Relaxed point defects in Zn3InAlO6 (R3m)

Each is one defect in a periodic cell, named by the atoms that it adds and removes. Nearby atoms may have rearranged, and its site needn't be the most stable one. Unless it was free, the lattice is the bulk crystal's, which may come from another functional.

One O vacancy (Al9In9O53Zn27, charge +2), loosely relaxed in r2SCAN:
98
Lattice="-4.8729 -8.4402 0 4.8729 -8.4402 0 1.6243 -4.689 13.7613" pbc="T T T"
Zn 1.624 -8.443 -0.001
Zn -1.624 -2.815 -0.001
O 0.019 -15.001 0.643
O 1.629 -12.214 0.643
O -3.235 -9.368 0.643
O -0.015 -9.366 0.644
O 3.248 -9.38 0.644
O -1.622 -6.565 0.643
O 1.606 -6.561 0.644
O -0.005 -3.774 0.644
O -1.622 -13.935 2.403
O -3.133 -11.324 2.401
O -0.116 -11.323 2.406
O 0.009 -16.877 2.502
Al 0.014 -14.988 2.513
O 1.629 -14.072 2.512
Al 1.615 -12.214 2.512
O 3.249 -11.268 2.504
Al -3.227 -9.38 2.512
Al -0.021 -9.379 2.514
Al 3.249 -9.381 2.524
O -1.625 -8.44 2.513
O 1.615 -8.436 2.504
Al -1.621 -6.568 2.518
Al 1.616 -6.548 2.514
O -0.001 -5.631 2.512
Al 0.011 -3.774 2.514
Al -1.625 -12.193 2.865
O -0.034 -14.984 4.363
O 1.59 -12.174 4.362
O -3.248 -9.424 4.363
O 0.002 -9.427 4.363
O 3.25 -9.379 4.381
O -1.617 -6.568 4.388
O 1.667 -6.541 4.364
O 0.04 -3.732 4.364
O -1.628 -12.193 4.611
Zn 0.005 -16.881 5.02
Zn 1.626 -14.07 5.026
Zn 3.252 -11.26 5.02
Zn -1.62 -8.452 5.028
Zn 1.624 -8.44 5.019
Zn 0.012 -5.628 5.035
Zn -1.616 -14.127 5.161
Zn -3.3 -11.225 5.161
Zn 0.054 -11.234 5.151
O 0.005 -16.874 6.983
O 1.623 -14.065 6.986
O 3.25 -11.252 6.982
O -1.626 -8.44 6.987
O 1.622 -8.431 6.982
O 0.002 -5.621 6.997
O -1.628 -14.08 7.084
O -3.263 -11.247 7.085
O 0.007 -11.247 7.073
Zn 0.018 -15.011 7.649
Zn 3.247 -15.003 7.627
Zn 1.641 -12.197 7.64
Zn 0 -9.357 7.641
Zn 3.249 -9.372 7.618
Zn 1.623 -17.796 7.65
Zn -1.625 -12.19 7.659
Zn 4.849 -12.197 7.664
Zn 1.603 -6.573 7.664
O 1.619 -17.81 9.609
O 0.003 -15.014 9.609
O 3.243 -15.007 9.601
O -1.626 -12.192 9.611
O 1.627 -12.194 9.593
O 4.866 -12.192 9.624
O -0.001 -9.374 9.593
O 3.25 -9.375 9.59
O 1.62 -6.57 9.624
In 1.633 -19.696 10.669
In -0.001 -16.883 10.66
In 3.259 -16.886 10.669
In -1.623 -14.058 10.67
In 1.624 -14.057 10.668
In 4.87 -14.07 10.703
In 0.001 -11.253 10.668
In 3.238 -11.257 10.668
In 1.615 -8.448 10.669
O 1.61 -15.953 11.821
O 0.004 -13.134 11.792
O 3.244 -13.129 11.821
O -1.625 -10.313 11.79
O 1.631 -10.314 11.788
O 4.872 -10.293 11.821
O -0.001 -7.509 11.822
O 3.27 -7.518 11.821
O 1.63 -4.687 11.82
Zn 1.901 -15.785 13.671
Zn 0 -13.1 13.723
Zn 4.873 -10.634 13.67
Zn -1.598 -10.333 13.721
Zn 1.604 -10.332 13.721
Zn 2.976 -7.349 13.671
Zn 1.624 -4.692 13.758

One Zn vacancy (Al9In9O54Zn26, charge -2), loosely relaxed in r2SCAN:
98
Lattice="-4.8729 -8.4402 0 4.8729 -8.4402 0 1.6243 -4.689 13.7613" pbc="T T T"
Zn -1.618 -14.063 0.011
Zn 1.624 -14.07 0.029
Zn -3.239 -11.261 0.01
Zn 3.248 -11.26 0.025
Zn -1.623 -8.451 0.026
Zn 1.626 -8.452 0.024
Zn 0.003 -16.881 0.06
O -1.609 -12.187 0.639
O 1.61 -12.186 0.636
O 0.002 -9.405 0.633
O -1.611 -6.565 0.617
O 1.62 -6.564 0.611
O 0.006 -3.771 0.612
O -0.001 -14.995 0.654
O -3.239 -9.394 0.652
O 3.243 -9.389 0.651
O 0.001 -16.883 2.484
O -1.659 -14.067 2.475
O 1.662 -14.068 2.471
Al -1.634 -12.202 2.534
Al 1.638 -12.202 2.533
O -3.263 -11.291 2.475
O 0.001 -11.259 2.53
O 3.267 -11.292 2.47
Al 0.002 -9.371 2.532
O -1.604 -8.417 2.47
O 1.605 -8.416 2.468
Al -1.614 -6.566 2.512
Al 1.623 -6.565 2.51
O 0.004 -5.633 2.495
Al 0.004 -3.766 2.51
Al 0.001 -15.018 2.571
Al -3.258 -9.379 2.57
Al 3.262 -9.377 2.568
O 0.004 -14.861 4.347
O -3.12 -9.454 4.346
O 3.127 -9.454 4.344
O -1.644 -12.205 4.401
O 1.646 -12.204 4.401
O 0.001 -9.357 4.398
O -1.607 -6.56 4.391
O 1.616 -6.563 4.391
O 0 -3.772 4.392
Zn -1.597 -14.113 5.045
Zn 1.607 -14.113 5.043
Zn 0 -11.256 4.997
Zn -3.274 -11.214 5.044
Zn 3.279 -11.215 5.044
Zn -1.671 -8.443 5.043
Zn 1.677 -8.445 5.043
Zn 0.007 -5.634 5.047
O -1.635 -14.055 7.028
O 1.635 -14.056 7.027
O -3.245 -11.269 7.028
O -0.001 -11.254 6.995
O 3.247 -11.269 7.028
O -1.611 -8.434 7.026
O 1.608 -8.433 7.026
O 0.002 -5.627 7.025
O 0 -16.876 7.218
Zn 1.597 -17.803 7.583
Zn -0.002 -15.03 7.59
Zn 3.243 -15.007 7.636
Zn -1.622 -12.188 7.633
Zn 1.619 -12.188 7.627
Zn 4.874 -12.186 7.641
Zn -0.002 -9.382 7.624
Zn 3.273 -9.361 7.576
Zn 1.632 -6.566 7.64
O 1.657 -17.841 9.607
O -0.005 -14.962 9.611
O 3.256 -14.999 9.609
O -1.626 -12.19 9.612
O 1.618 -12.188 9.603
O 4.874 -12.198 9.616
O -0.003 -9.379 9.599
O 3.217 -9.39 9.599
O 1.618 -6.556 9.614
In 0.002 -16.882 10.617
In 1.626 -19.688 10.716
In 3.25 -16.887 10.698
In -1.623 -14.065 10.717
In 1.622 -14.063 10.699
In 4.876 -14.066 10.722
In -0.004 -11.246 10.704
In 3.248 -11.243 10.697
In 1.624 -8.442 10.697
O 1.619 -15.946 11.782
O 0.005 -13.118 11.819
O 3.247 -13.123 11.811
O -1.616 -10.316 11.822
O 1.62 -10.318 11.794
O 4.873 -10.301 11.802
O 0.001 -7.506 11.812
O 3.262 -7.512 11.799
O 1.629 -4.685 11.833
Zn 1.623 -15.953 13.742
Zn 1.627 -10.325 13.745

One Zn vacancy (Al9In9O54Zn26, charge -1, atomic moments summing to 0.9 μB), loosely relaxed in r2SCAN:
98
Lattice="-4.8729 -8.4402 0 4.8729 -8.4402 0 1.6243 -4.689 13.7613" pbc="T T T"
Zn 0.004 -16.883 0.031
Zn -1.618 -14.068 0.006
Zn 1.624 -14.073 0.021
Zn -3.242 -11.261 0.008
Zn 3.25 -11.258 0.02
Zn -1.624 -8.454 0.02
Zn 1.629 -8.453 0.018
O -1.61 -12.19 0.639
O 1.612 -12.188 0.637
O 0.003 -9.404 0.635
O -1.613 -6.568 0.622
O 1.621 -6.566 0.618
O 0.004 -3.769 0.62
O -0.001 -15.008 0.66
O -3.248 -9.389 0.66
O 3.254 -9.384 0.66
O 0.003 -16.883 2.527
O -1.651 -14.068 2.489
O 1.652 -14.068 2.487
Al -1.633 -12.202 2.524
Al 1.635 -12.201 2.523
O -3.26 -11.285 2.49
O 0.001 -11.259 2.538
O 3.262 -11.285 2.487
Al 0.001 -9.374 2.522
O -1.607 -8.424 2.485
O 1.609 -8.424 2.485
Al -1.616 -6.567 2.509
Al 1.622 -6.566 2.506
O 0.003 -5.633 2.504
Al 0.004 -3.765 2.508
Al 0.001 -15.013 2.559
Al -3.253 -9.382 2.56
Al 3.257 -9.379 2.558
O 0.001 -14.868 4.363
O -1.643 -12.203 4.404
O 1.645 -12.203 4.406
O -3.123 -9.453 4.36
O 0 -9.358 4.403
O 3.134 -9.447 4.361
O -1.613 -6.562 4.393
O 1.619 -6.565 4.393
O 0 -3.766 4.395
Zn -1.611 -14.102 5.041
Zn 1.614 -14.105 5.044
Zn -0.001 -11.256 5.003
Zn -3.274 -11.227 5.044
Zn 3.276 -11.226 5.043
Zn -1.661 -8.437 5.045
Zn 1.66 -8.44 5.04
Zn 0.005 -5.634 5.041
O -1.633 -14.058 7.019
O 1.632 -14.06 7.02
O -3.246 -11.261 7.022
O 0.001 -11.253 6.991
O 3.249 -11.261 7.021
O -1.615 -8.435 7.021
O 1.615 -8.434 7.018
O 0.001 -5.626 7.015
O 0.002 -16.874 7.198
Zn 1.612 -17.808 7.603
Zn -0.004 -15.013 7.607
Zn 3.247 -15.005 7.638
Zn -1.621 -12.188 7.633
Zn 1.619 -12.187 7.629
Zn 4.874 -12.188 7.64
Zn 0 -9.382 7.628
Zn 3.261 -9.366 7.596
Zn 1.627 -6.564 7.639
O 1.642 -17.832 9.599
O -0.004 -14.978 9.602
O 3.254 -15.001 9.604
O -1.625 -12.192 9.604
O 1.62 -12.187 9.598
O 4.875 -12.196 9.607
O -0.001 -9.379 9.596
O 3.231 -9.383 9.592
O 1.619 -6.557 9.605
In -0.001 -16.88 10.649
In 1.627 -19.693 10.707
In 3.253 -16.884 10.695
In -1.626 -14.068 10.708
In 1.625 -14.06 10.694
In 4.876 -14.067 10.713
In -0.003 -11.25 10.7
In 3.251 -11.249 10.693
In 1.624 -8.435 10.693
O 1.622 -15.944 11.781
O 0.003 -13.126 11.814
O 3.25 -13.125 11.81
O -1.621 -10.315 11.816
O 1.626 -10.314 11.788
O 4.875 -10.306 11.801
O 0.002 -7.504 11.813
O 3.259 -7.508 11.802
O 1.629 -4.687 11.82
Zn 1.624 -15.953 13.737
Zn 1.627 -10.325 13.741

One Al vacancy (Al8In9O54Zn27, charge -3), loosely relaxed in r2SCAN:
98
Lattice="-4.8729 -8.4402 0 4.8729 -8.4402 0 1.6243 -4.689 13.7613" pbc="T T T"
Zn -1.623 -14.083 0.157
Zn 0.001 -11.253 0.172
Zn -3.259 -11.246 0.16
O 0.058 -15.032 0.614
O 1.665 -12.237 0.619
O 3.252 -9.378 0.619
O -3.241 -9.315 0.615
O -0.018 -9.32 0.621
O -1.626 -6.566 0.629
O 1.565 -6.586 0.618
O -0.047 -3.796 0.618
O -0.008 -16.886 2.515
Al 0.003 -15.028 2.508
O -1.621 -14.34 2.508
O 1.636 -14.078 2.523
Al 1.64 -12.19 2.513
O 3.246 -11.25 2.514
O -3.481 -11.117 2.505
O 0.233 -11.121 2.52
Al -3.267 -9.368 2.51
Al 0.012 -9.367 2.515
Al 3.253 -9.38 2.509
O -1.627 -8.429 2.525
O 1.63 -8.447 2.513
Al -1.627 -6.57 2.514
Al 1.627 -6.583 2.511
O -0.014 -5.635 2.532
Al -0.011 -3.741 2.511
O 0.051 -15.036 4.412
O 1.675 -12.23 4.42
O 3.25 -9.378 4.401
O -3.247 -9.323 4.413
O -0.008 -9.318 4.421
O -1.63 -6.571 4.412
O 1.586 -6.595 4.416
O -0.045 -3.776 4.417
Zn -1.613 -14.082 4.878
Zn 0.005 -11.256 4.856
Zn -3.258 -11.241 4.882
O -1.63 -12.196 5.022
Zn -0.001 -5.634 5.025
Zn -0.003 -16.888 5.067
Zn 1.622 -14.081 5.063
Zn 3.249 -11.242 5.06
Zn 1.635 -8.451 5.06
Zn -1.635 -8.441 5.066
O -0.004 -16.88 7.031
O -1.598 -14.161 7.004
O 1.619 -14.075 7.043
O -3.317 -11.179 7.006
O 0.079 -11.204 6.979
O 3.25 -11.218 7.036
O -1.638 -8.438 7.044
O 1.648 -8.447 7.036
O -0.007 -5.625 7
Zn -1.623 -12.19 7.301
Zn 3.253 -15 7.633
Zn 1.622 -12.178 7.612
Zn 4.885 -12.176 7.606
Zn 0.005 -9.381 7.615
Zn 1.637 -6.55 7.607
Zn 1.599 -17.809 7.715
Zn -0.008 -15.025 7.711
Zn 3.271 -9.356 7.732
O -1.632 -12.192 9.475
O 3.257 -14.997 9.579
O 1.642 -12.203 9.58
O 4.851 -12.217 9.563
O -0.002 -9.351 9.582
O 1.589 -6.566 9.563
O 1.569 -17.767 9.681
O 0.013 -15.071 9.677
O 3.288 -9.352 9.69
In 1.621 -19.701 10.626
In -1.635 -14.063 10.625
In -0.014 -11.258 10.605
In 3.245 -16.87 10.7
In 1.628 -14.075 10.698
In 4.87 -14.067 10.689
In 3.26 -11.257 10.702
In 1.625 -8.424 10.703
In -0.004 -16.879 11.126
O -0.013 -13.101 11.754
O 3.252 -13.134 11.786
O 4.89 -10.471 11.831
O -1.608 -10.34 11.753
O 1.597 -10.331 11.765
O -0.002 -7.495 11.788
O 3.122 -7.406 11.832
O 1.631 -4.684 11.752
O 1.755 -15.866 11.853
O -0.005 -16.885 13.678
Zn -0.005 -13.118 13.716
Zn 3.245 -13.134 13.743
Zn -1.617 -10.327 13.714
Zn 1.612 -10.325 13.722
Zn -0.003 -7.506 13.744
Zn 1.627 -4.69 13.713

One Al vacancy (Al8In9O54Zn27, charge -2, atomic moments summing to 0.9 μB), loosely relaxed in r2SCAN:
98
Lattice="-4.8729 -8.4402 0 4.8729 -8.4402 0 1.6243 -4.689 13.7613" pbc="T T T"
Zn 3.249 -5.648 0.138
Zn 1.608 -2.809 0.143
Zn 0.001 -11.253 0.157
O 0.049 -15.028 0.619
O 1.656 -12.231 0.626
O 3.252 -9.377 0.623
O -3.243 -9.326 0.619
O -0.016 -9.332 0.629
O -1.627 -6.568 0.628
O 1.574 -6.583 0.625
O -0.042 -3.79 0.623
O -0.006 -16.884 2.516
Al 0.011 -15.03 2.509
O -1.619 -14.326 2.513
O 1.636 -14.079 2.522
Al 1.648 -12.197 2.516
O 3.246 -11.251 2.515
O -3.476 -11.121 2.508
O 0.225 -11.127 2.533
Al -3.264 -9.359 2.51
Al 0.009 -9.359 2.518
Al 3.252 -9.378 2.509
O -1.627 -8.426 2.523
O 1.626 -8.445 2.515
Al -1.627 -6.568 2.514
Al 1.622 -6.585 2.512
O -0.013 -5.638 2.532
Al -0.02 -3.748 2.512
O 0.047 -15.031 4.408
O 1.672 -12.229 4.418
O 3.25 -9.378 4.398
O -3.245 -9.328 4.409
O -0.008 -9.324 4.419
O -1.628 -6.57 4.411
O 1.593 -6.588 4.413
O -0.034 -3.771 4.415
Zn -1.609 -14.088 4.887
Zn 0.013 -11.254 4.861
Zn -3.259 -11.236 4.893
O -1.627 -12.197 5.01
Zn -0.001 -5.634 5.029
Zn -0.004 -16.889 5.065
Zn 1.628 -14.083 5.067
Zn 3.252 -11.24 5.062
Zn 1.638 -8.45 5.061
Zn -1.634 -8.439 5.068
O -0.005 -16.878 7.025
O -1.602 -14.155 6.984
O 1.619 -14.073 7.039
O -3.313 -11.184 6.992
O 0.072 -11.208 6.96
O 3.249 -11.219 7.034
O -1.637 -8.438 7.041
O 1.646 -8.445 7.033
O -0.005 -5.623 7
Zn -1.627 -12.189 7.339
Zn 3.254 -15 7.637
Zn 1.621 -12.178 7.616
Zn 4.883 -12.176 7.612
Zn 0.005 -9.38 7.618
Zn 1.633 -6.551 7.612
Zn 1.6 -17.806 7.706
Zn -0.006 -15.023 7.701
Zn 3.269 -9.356 7.729
O -1.631 -12.192 9.469
O 3.256 -14.999 9.583
O 1.637 -12.205 9.582
O 4.852 -12.208 9.567
O -0.005 -9.356 9.584
O 1.596 -6.566 9.567
O 1.572 -17.773 9.67
O 0.008 -15.065 9.665
O 3.289 -9.35 9.686
In 1.622 -19.7 10.627
In -1.634 -14.061 10.629
In -0.014 -11.26 10.612
In 3.239 -16.868 10.698
In 1.628 -14.081 10.696
In 4.87 -14.064 10.684
In 3.256 -11.255 10.7
In 1.624 -8.428 10.7
In 0.001 -16.878 11.077
O -0.013 -13.106 11.757
O 3.25 -13.133 11.788
O 4.889 -10.455 11.837
O -1.611 -10.338 11.756
O 1.596 -10.33 11.77
O -0.003 -7.496 11.788
O 3.136 -7.416 11.837
O 1.632 -4.683 11.756
O 1.739 -15.876 11.86
O -0.007 -16.888 13.724
Zn -0.004 -13.122 13.716
Zn 3.246 -13.135 13.741
Zn -1.616 -10.327 13.713
Zn 1.612 -10.325 13.722
Zn -0.005 -7.502 13.742
Zn 1.625 -4.691 13.714

One In vacancy (Al9In8O54Zn27, charge -3), loosely relaxed in r2SCAN:
98
Lattice="-4.8729 -8.4402 0 4.8729 -8.4402 0 1.6243 -4.689 13.7613" pbc="T T T"
O 3.249 -9.382 0.648
O 0.012 -15.019 0.676
O -1.625 -12.192 0.672
O 1.641 -12.198 0.675
O -3.25 -9.363 0.677
O 0.003 -9.361 0.674
O -1.626 -6.565 0.674
O 1.612 -6.579 0.673
O -0.015 -3.759 0.675
O -0.009 -16.887 2.546
Al 0 -15.011 2.511
O -1.626 -14.071 2.533
O 1.625 -14.069 2.546
Al -1.621 -12.192 2.51
Al 1.625 -12.19 2.512
O -3.251 -11.256 2.535
O 0.002 -11.255 2.526
O 3.247 -11.25 2.544
Al -3.252 -9.379 2.513
Al 0.003 -9.382 2.512
Al 3.247 -9.383 2.503
O -1.624 -8.442 2.547
O 1.629 -8.449 2.543
Al -1.624 -6.567 2.516
Al 1.623 -6.573 2.508
O -0.002 -5.631 2.543
Al -0.004 -3.753 2.51
O 0.001 -15.005 4.382
O -1.614 -12.188 4.38
O 1.615 -12.186 4.386
O -3.247 -9.381 4.384
O 0.002 -9.394 4.386
O 3.249 -9.382 4.385
O -1.622 -6.567 4.386
O 1.626 -6.569 4.38
O 0.001 -3.754 4.381
Zn 0 -16.885 5.025
Zn -1.622 -14.069 5.025
Zn 1.628 -14.067 5.026
Zn -3.243 -11.26 5.028
Zn 3.249 -11.258 5.029
Zn -1.617 -8.448 5.028
Zn 1.627 -8.449 5.027
Zn 0.005 -5.632 5.026
Zn 0.002 -11.259 5.07
O -0.005 -16.874 6.96
O -1.639 -14.054 6.959
O 1.633 -14.052 6.961
O -3.249 -11.267 6.962
O -0.005 -11.252 7.017
O 3.241 -11.267 6.964
O -1.615 -8.432 6.962
O 1.606 -8.434 6.962
O -0.002 -5.625 6.965
Zn 3.241 -15.002 7.637
Zn 4.868 -12.187 7.638
Zn 1.624 -6.564 7.637
Zn 1.607 -17.81 7.665
Zn -0.004 -15.009 7.665
Zn -1.64 -12.197 7.697
Zn 1.627 -12.196 7.697
Zn -0.008 -9.362 7.693
Zn 3.251 -9.371 7.665
O 1.827 -17.933 9.508
O -0.003 -14.76 9.51
O 3.05 -9.487 9.512
O 3.27 -14.985 9.553
O -1.637 -12.192 9.618
O 1.63 -12.19 9.619
O 4.868 -12.219 9.554
O -0.002 -9.362 9.615
O 1.596 -6.546 9.552
In 1.583 -19.622 10.689
In 3.17 -16.877 10.689
In -1.589 -14.131 10.689
In 1.584 -14.13 10.689
In 4.872 -14.066 10.692
In -0.004 -11.246 10.688
In 3.288 -11.179 10.689
In 1.702 -8.434 10.69
O 0.001 -13.095 11.835
O 3.241 -13.12 11.78
O -1.601 -10.326 11.836
O 1.599 -10.327 11.834
O 0 -7.508 11.78
O 1.631 -4.681 11.781
O 1.829 -15.819 11.875
O 4.874 -10.553 11.879
O 3.039 -7.375 11.88
Zn 0 -18.747 13.718
Zn -1.616 -15.947 13.718
Zn 1.618 -15.948 13.717
Zn 0 -13.132 13.743
Zn 3.246 -13.131 13.696
Zn -1.628 -10.314 13.743
Zn 1.627 -10.316 13.741
Zn 0.002 -7.512 13.696
Zn 1.63 -4.692 13.697

One In vacancy (Al9In8O54Zn27, charge -2, atomic moments summing to 0.9 μB), loosely relaxed in r2SCAN:
98
Lattice="-4.8729 -8.4402 0 4.8729 -8.4402 0 1.6243 -4.689 13.7613" pbc="T T T"
O 3.249 -9.38 0.644
O 0.007 -15.014 0.667
O -1.622 -12.189 0.666
O 1.632 -12.193 0.664
O -3.25 -9.363 0.669
O 0.001 -9.37 0.664
O -1.625 -6.566 0.663
O 1.615 -6.575 0.664
O -0.016 -3.757 0.665
O -0.007 -16.886 2.542
Al 0 -15.009 2.51
O -1.627 -14.07 2.53
O 1.626 -14.067 2.538
Al -1.622 -12.192 2.516
Al 1.624 -12.19 2.512
O -3.25 -11.257 2.53
O 0 -11.255 2.526
O 3.246 -11.251 2.535
Al -3.25 -9.379 2.512
Al 0.003 -9.382 2.514
Al 3.248 -9.382 2.504
O -1.622 -8.443 2.54
O 1.627 -8.448 2.535
Al -1.623 -6.567 2.513
Al 1.624 -6.572 2.511
O 0 -5.631 2.536
Al -0.004 -3.753 2.509
O 0.002 -15.005 4.385
O -1.616 -12.19 4.386
O 1.619 -12.187 4.389
O -3.247 -9.38 4.386
O 0.004 -9.391 4.389
O 3.249 -9.382 4.387
O -1.622 -6.567 4.386
O 1.627 -6.571 4.384
O 0 -3.754 4.382
Zn 0 -16.883 5.022
Zn -1.621 -14.07 5.028
Zn 1.629 -14.068 5.025
Zn -3.244 -11.26 5.028
Zn 3.251 -11.258 5.028
Zn -1.617 -8.446 5.027
Zn 1.627 -8.449 5.032
Zn 0.006 -5.632 5.026
Zn 0.002 -11.259 5.065
O -0.005 -16.874 6.971
O -1.632 -14.057 6.97
O 1.632 -14.052 6.971
O -3.248 -11.264 6.969
O -0.004 -11.252 7.019
O 3.244 -11.255 6.976
O -1.613 -8.434 6.97
O 1.619 -8.441 6.978
O 0 -5.626 6.973
Zn 3.246 -15.004 7.632
Zn 4.873 -12.188 7.632
Zn 1.626 -6.564 7.634
Zn 1.618 -17.812 7.655
Zn 0.003 -15.006 7.651
Zn -1.638 -12.194 7.687
Zn 1.628 -12.19 7.674
Zn -0.005 -9.367 7.683
Zn 3.263 -9.37 7.656
O 1.806 -17.922 9.513
O 0.002 -14.782 9.512
O 3.078 -9.478 9.523
O 3.262 -14.985 9.56
O -1.633 -12.201 9.618
O 1.631 -12.181 9.609
O 4.857 -12.212 9.558
O 0.015 -9.366 9.615
O 1.599 -6.556 9.56
In 1.582 -19.631 10.68
In 3.18 -16.88 10.673
In -1.6 -14.128 10.701
In 1.598 -14.112 10.683
In 4.874 -14.061 10.687
In -0.014 -11.246 10.693
In 3.284 -11.214 10.705
In 1.679 -8.427 10.715
O 0.01 -13.104 11.822
O 3.235 -13.134 11.791
O -1.612 -10.318 11.827
O 1.609 -10.331 11.822
O -0.023 -7.503 11.782
O 1.623 -4.675 11.781
O 1.792 -15.835 11.867
O 4.866 -10.529 11.878
O 3.057 -7.392 11.874
Zn -0.002 -18.744 13.735
Zn 1.613 -15.948 13.73
Zn -0.001 -13.132 13.743
Zn 3.245 -13.131 13.719
Zn -1.628 -10.313 13.747
Zn 1.626 -10.315 13.744
Zn -0.002 -7.507 13.709
Zn 3.252 -7.505 13.728
Zn 1.628 -4.689 13.707

One interstitial O atom (Al9In9O55Zn27, charge -2), loosely relaxed in r2SCAN:
100
Lattice="-4.8729 -8.4402 0 4.8729 -8.4402 0 1.6243 -4.689 13.7613" pbc="T T T"
Zn 0.016 -5.622 0.009
Zn 3.237 -5.622 0.009
Zn 1.628 -2.833 0.009
Zn 1.627 -14.044 0.1
Zn -1.605 -8.454 0.098
Zn 4.859 -8.453 0.1
O -0.039 -14.982 0.6
O -1.609 -12.187 0.626
O 1.627 -12.113 0.578
O -3.246 -9.43 0.601
O 0.067 -9.42 0.578
O 3.186 -9.419 0.579
O 1.626 -6.584 0.624
O -1.582 -6.544 0.598
O -0.009 -3.747 0.625
O -3.246 -7.505 2.361
Al 0.133 -15.08 2.503
O -1.634 -14.065 2.519
Al -1.624 -12.195 2.511
Al 1.625 -12.071 2.518
O -3.248 -11.266 2.519
O 0.008 -11.252 2.517
O 3.244 -11.253 2.517
Al 0.107 -9.443 2.519
Al 3.146 -9.441 2.519
Al -3.244 -9.231 2.503
O 1.625 -8.453 2.518
Al -1.753 -6.642 2.502
Al 1.626 -6.567 2.51
O 0.005 -5.627 2.517
Al 0.004 -3.755 2.511
O 1.618 -13.758 2.552
O -1.355 -8.601 2.56
O 4.605 -8.594 2.559
O -0.015 -14.996 4.402
O -1.617 -12.182 4.402
O -3.254 -9.387 4.403
O -1.619 -6.556 4.402
O 1.622 -6.576 4.404
O -0.009 -3.746 4.404
O 1.62 -12.09 4.475
O 0.084 -9.431 4.477
O 3.154 -9.431 4.481
Zn -0.043 -16.9 4.91
Zn 1.621 -14.024 4.912
Zn -1.59 -8.461 4.91
Zn -1.621 -14.067 4.992
Zn -3.248 -11.243 4.992
Zn -0.01 -5.632 4.99
Zn -0.021 -11.265 5.102
Zn 3.264 -11.271 5.095
Zn 1.616 -8.42 5.099
O -0.007 -16.875 6.955
O -1.632 -14.051 6.991
O 1.62 -14.055 6.955
O -3.245 -11.255 6.991
O -1.621 -8.443 6.953
O 0.002 -5.621 6.99
O -0.025 -11.265 7.073
O 3.255 -11.262 7.071
O 1.613 -8.423 7.074
Zn 1.622 -17.803 7.573
Zn 0.003 -14.999 7.575
Zn 3.233 -15.01 7.566
Zn 1.612 -12.206 7.626
Zn 4.892 -12.195 7.628
Zn -0.026 -9.376 7.626
Zn 3.261 -9.364 7.604
Zn 1.624 -6.537 7.629
Zn -1.651 -12.198 7.672
O 1.623 -17.834 9.558
O -0.02 -14.992 9.561
O 3.247 -15.003 9.551
O -1.636 -12.194 9.636
O 1.605 -12.184 9.596
O 4.89 -12.184 9.592
O -0.006 -9.392 9.595
O 3.248 -9.374 9.57
O 1.635 -6.545 9.592
In -0.002 -16.882 10.649
In 1.623 -19.686 10.744
In 3.24 -16.888 10.666
In -1.625 -14.067 10.745
In 1.614 -14.068 10.665
In 4.877 -14.059 10.68
In -0.008 -11.253 10.745
In 3.25 -11.24 10.664
In 1.633 -8.439 10.663
O 1.615 -15.946 11.742
O 3.246 -13.12 11.746
O 0.006 -7.505 11.744
O 0.016 -13.14 11.829
O -1.627 -10.294 11.83
O 1.642 -10.303 11.788
O 4.857 -10.299 11.788
O 3.257 -7.524 11.787
O 1.611 -4.693 11.835
Zn 1.619 -15.949 13.708
Zn 3.25 -13.128 13.709
Zn 0.011 -7.509 13.707

One interstitial O atom (Al9In9O55Zn27, charge -1, atomic moments summing to 0.9 μB), loosely relaxed in r2SCAN:
100
Lattice="-4.8729 -8.4402 0 4.8729 -8.4402 0 1.6243 -4.689 13.7613" pbc="T T T"
Zn 1.595 -14.04 0.046
Zn -4.817 -8.411 0.022
Zn -0.032 -5.651 0.023
Zn -1.607 -8.489 0.055
O -0.074 -14.971 0.612
O -1.613 -12.186 0.631
O 1.637 -12.122 0.587
O -3.255 -9.464 0.612
O 0.078 -9.411 0.584
O 3.272 -9.368 0.611
O -1.65 -6.582 0.617
O 1.613 -6.569 0.63
O -0.006 -3.766 0.63
O -3.404 -7.59 2.272
Al 0.09 -14.953 2.521
O -1.637 -14.056 2.529
O 1.626 -13.805 2.541
Al -1.624 -12.191 2.512
Al 1.63 -12.087 2.511
O -3.245 -11.27 2.53
O 0.007 -11.252 2.514
O 3.249 -11.252 2.502
Al 0.096 -9.429 2.511
Al 3.144 -9.444 2.475
Al -3.158 -9.325 2.519
O -1.392 -8.573 2.528
O 1.631 -8.448 2.504
Al -1.798 -6.671 2.501
Al 1.61 -6.561 2.507
O -0.025 -5.645 2.519
Al 0.001 -3.772 2.508
O 4.63 -8.592 2.785
O 0.01 -14.956 4.41
O -1.611 -12.182 4.401
O 1.634 -12.099 4.444
O -3.199 -9.395 4.409
O 0.08 -9.413 4.443
O 3.174 -9.423 4.445
O -1.665 -6.59 4.38
O 1.619 -6.574 4.393
O -0.013 -3.756 4.395
Zn 0.006 -16.882 4.936
Zn -1.627 -14.064 5.008
Zn 1.635 -14.006 4.987
Zn -3.249 -11.26 5.01
Zn -1.569 -8.465 4.992
Zn -0.036 -5.656 4.972
Zn -0.01 -11.258 5.081
Zn 3.271 -11.268 5.084
Zn 1.624 -8.415 5.08
O 0.001 -16.872 6.947
O -1.633 -14.053 6.993
O 1.63 -14.048 6.987
O -3.246 -11.253 6.995
O -0.01 -11.256 7.048
O 3.257 -11.253 7.049
O -1.61 -8.435 6.99
O 1.623 -8.426 7.046
O -0.005 -5.622 6.968
Zn 1.625 -17.805 7.589
Zn 0.003 -14.995 7.586
Zn 3.243 -14.999 7.608
Zn 1.62 -12.19 7.641
Zn 4.889 -12.198 7.625
Zn -0.005 -9.377 7.642
Zn 3.265 -9.361 7.613
Zn 1.617 -6.539 7.622
Zn -1.636 -12.19 7.654
O 1.623 -17.824 9.564
O -0.008 -14.991 9.561
O 3.247 -14.997 9.575
O -1.631 -12.19 9.616
O 1.61 -12.183 9.604
O 4.877 -12.188 9.587
O -0.003 -9.39 9.604
O 3.241 -9.373 9.574
O 1.627 -6.547 9.585
In -0.001 -16.874 10.648
In 1.62 -19.684 10.706
In 3.246 -16.878 10.673
In -1.616 -14.069 10.709
In 1.619 -14.065 10.678
In 4.874 -14.062 10.682
In -0.009 -11.257 10.735
In 3.243 -11.24 10.674
In 1.624 -8.437 10.675
O 1.617 -15.945 11.756
O 0.01 -13.143 11.82
O 3.256 -13.118 11.766
O -1.636 -10.299 11.814
O 1.627 -10.307 11.806
O 4.86 -10.298 11.774
O 0.006 -7.495 11.769
O 3.253 -7.519 11.773
O 1.626 -4.686 11.803
Zn 1.622 -15.949 13.713
Zn 3.278 -13.119 13.719
Zn 4.836 -10.298 13.738
Zn 0.025 -7.491 13.723
Zn 3.246 -7.546 13.737
